Relaxed structures: Pbcn MgTe2O5(010) on P63mc InN(10-10)

1 cell of MgTe2O5(010) on 2 of InN(10-10), with [001] along [0001]; the film is strained by −1.9% and −3.6% in the plane and +1.5% along its normal. The learned potential PET-MAD placed the film on the substrate, for up to three pairs of terminations. DFT then relaxed up to 6 Å on each side of the interface, with the rest of the substrate held and the rest of the film rigid, and the same atoms of each slab alone.

The interface (32 In, 8 Mg, 32 N, 40 O and 16 Te atoms), relaxed in r2SCAN+rVV10:
128
Lattice="0 5.723 0 -7.0808 0 0 0 0 57.6" pbc="T T F"
N -5.312 3.538 6.526
N -1.771 3.538 6.526
In -5.313 5.551 6.815
In -1.772 5.551 6.815
N -3.542 0.724 7.541
N -0.002 0.724 7.541
In -3.541 2.881 7.457
In 0 2.881 7.457
N -3.541 3.559 9.575
N -0.001 3.559 9.575
In -3.542 5.714 9.643
In -0.001 5.714 9.643
N -5.312 0.715 10.602
N -1.772 0.715 10.602
In -5.311 2.888 10.592
In -1.771 2.888 10.592
In -5.311 0.011 12.647
In -1.77 0.011 12.647
N -5.311 3.566 12.647
N -1.77 3.566 12.647
N -3.54 0.705 13.669
N 0 0.705 13.669
In -3.54 2.872 13.669
In 0 2.872 13.669
In -3.54 0.011 15.713
In 0 0.011 15.713
N -3.54 3.566 15.713
N 0 3.566 15.713
N -5.311 0.705 16.735
N -1.77 0.705 16.735
In -5.311 2.872 16.735
In -1.77 2.872 16.735
In -5.311 0.011 18.779
In -1.77 0.011 18.779
N -5.311 3.566 18.779
N -1.77 3.566 18.779
N -3.54 0.705 19.802
N 0 0.705 19.802
In -3.54 2.872 19.802
In 0 2.872 19.802
In -3.54 0.011 21.846
In 0 0.011 21.846
N -3.54 3.566 21.846
N 0 3.566 21.846
N -5.311 0.705 22.868
N -1.77 0.705 22.868
In -5.311 2.872 22.868
In -1.77 2.872 22.868
In -5.317 0.013 24.913
In -1.759 0.023 24.925
N -5.303 3.565 24.914
N -1.776 3.58 24.892
N -3.548 0.71 25.929
In -3.521 2.876 25.911
In -0.017 2.859 25.884
N -7.069 0.693 25.962
N -0.049 3.553 27.912
In -3.547 0.026 27.981
N -3.504 3.578 27.986
In 0 5.709 28.048
In -5.325 2.781 28.696
N -1.767 0.672 28.979
In -1.767 2.777 28.998
N -5.294 0.663 29.099
O -6.119 2.774 30.734
O -1.424 3.983 30.769
Mg -2.357 0.078 30.854
O -3.436 1.78 31
Te -5.131 1.221 31.503
Te -7.001 4.179 31.898
O -3.847 5.065 32.127
O -1.092 0.273 32.367
O -4.933 2.332 33.158
O -0.52 3.146 33.309
Te -3.607 3.957 33.645
Te -1.719 1.18 33.916
O -5.121 4.43 34.623
Mg -6.159 2.661 34.829
O -2.578 5.403 34.781
O -0.149 0.962 34.854
O -2.568 2.651 36.097
Mg -6.111 5.513 36.08
O -5.083 1.502 36.187
O -0.062 3.806 36.188
Te -3.51 1.217 37.121
Te -1.633 4.092 37.124
O -0.384 0.183 37.679
O -4.759 5.124 37.683
O -3.898 2.296 38.611
O -1.229 3.021 38.617
Te -7.032 1.248 39.173
Te -5.19 4.059 39.175
O -1.537 0.882 40.077
O -3.607 4.428 40.083
Mg -2.569 2.656 40.219
O -6.113 5.511 40.189
Mg -2.568 5.518 41.443
O -6.12 2.649 41.469
O -3.605 1.57 41.582
O -1.538 3.742 41.584
Te -5.192 1.195 42.482
Te -7.033 4.107 42.49
O -1.227 0.164 43.04
O -3.896 5.163 43.053
O -4.773 2.264 43.976
O -0.395 3.05 43.985
Te -1.634 1.225 44.539
Te -3.509 4.07 44.536
O -0.06 0.942 45.472
O -5.078 4.362 45.476
Mg -6.116 2.655 45.581
O -2.561 5.501 45.562
O -5.072 1.503 46.914
O -2.57 2.65 46.876
O -0.077 3.807 46.907
Mg -6.113 5.514 46.85
Te -3.505 1.173 47.856
Te -1.639 4.135 47.856
O -0.4 0.221 48.482
O -4.753 5.081 48.485
O -3.937 2.152 49.403
O -1.189 3.155 49.399
Te -7.017 1.217 50.042
Te -5.198 4.091 50.052
Mg -2.564 2.66 50.721
O -6.112 5.515 51.027
O -1.461 1.118 51.089
O -3.66 4.21 51.075

The strained slab of Pbcn MgTe2O5(010) alone (8 Mg, 40 O and 16 Te atoms), relaxed in r2SCAN+rVV10:
64
Lattice="0 5.723 0 -7.0808 0 0 0 0 33.6" pbc="T T F"
O -3.662 1.335 6.546
O -6.051 2.715 6.592
O -1.457 3.958 6.565
Mg -2.582 5.495 6.923
Te -5.194 1.273 7.565
Te -7.008 4.091 7.582
O -1.218 0.275 8.269
O -3.967 5.018 8.256
O -4.712 2.228 9.132
O -0.357 3.067 9.116
Te -1.637 1.272 9.796
Te -3.497 4.054 9.788
O -0.072 0.935 10.721
O -5.053 4.352 10.737
Mg -6.099 2.643 10.781
O -2.583 5.538 10.774
O -2.564 2.644 12.078
Mg -6.107 5.506 12.061
O -5.079 1.495 12.168
O -0.058 3.798 12.169
Te -3.506 1.209 13.101
Te -1.629 4.085 13.105
O -0.38 0.176 13.66
O -4.755 5.117 13.663
O -3.894 2.288 14.592
O -1.225 3.013 14.598
Te -7.028 1.24 15.154
Te -5.186 4.051 15.156
O -1.533 0.874 16.057
O -3.603 4.421 16.064
Mg -2.565 2.649 16.199
O -6.109 5.504 16.17
O -6.116 2.642 17.45
Mg -2.564 5.51 17.424
O -3.601 1.563 17.562
O -1.534 3.735 17.564
Te -5.188 1.188 18.463
Te -7.029 4.099 18.471
O -1.223 0.156 19.021
O -3.892 5.155 19.034
O -4.769 2.257 19.956
O -0.39 3.043 19.966
Te -1.629 1.218 20.519
Te -3.505 4.063 20.516
O -0.056 0.935 21.452
O -5.073 4.354 21.456
O -2.557 5.494 21.542
Mg -6.112 2.647 21.561
Mg -6.109 5.507 22.831
O -5.068 1.496 22.895
O -2.566 2.642 22.857
O -0.073 3.8 22.888
Te -3.501 1.166 23.836
Te -1.635 4.128 23.837
O -0.396 0.214 24.463
O -4.749 5.074 24.465
O -3.933 2.145 25.384
O -1.185 3.148 25.38
Te -7.013 1.21 26.023
Te -5.194 4.084 26.032
Mg -2.559 2.653 26.702
O -6.108 5.507 27.008
O -1.457 1.111 27.07
O -3.655 4.203 27.056
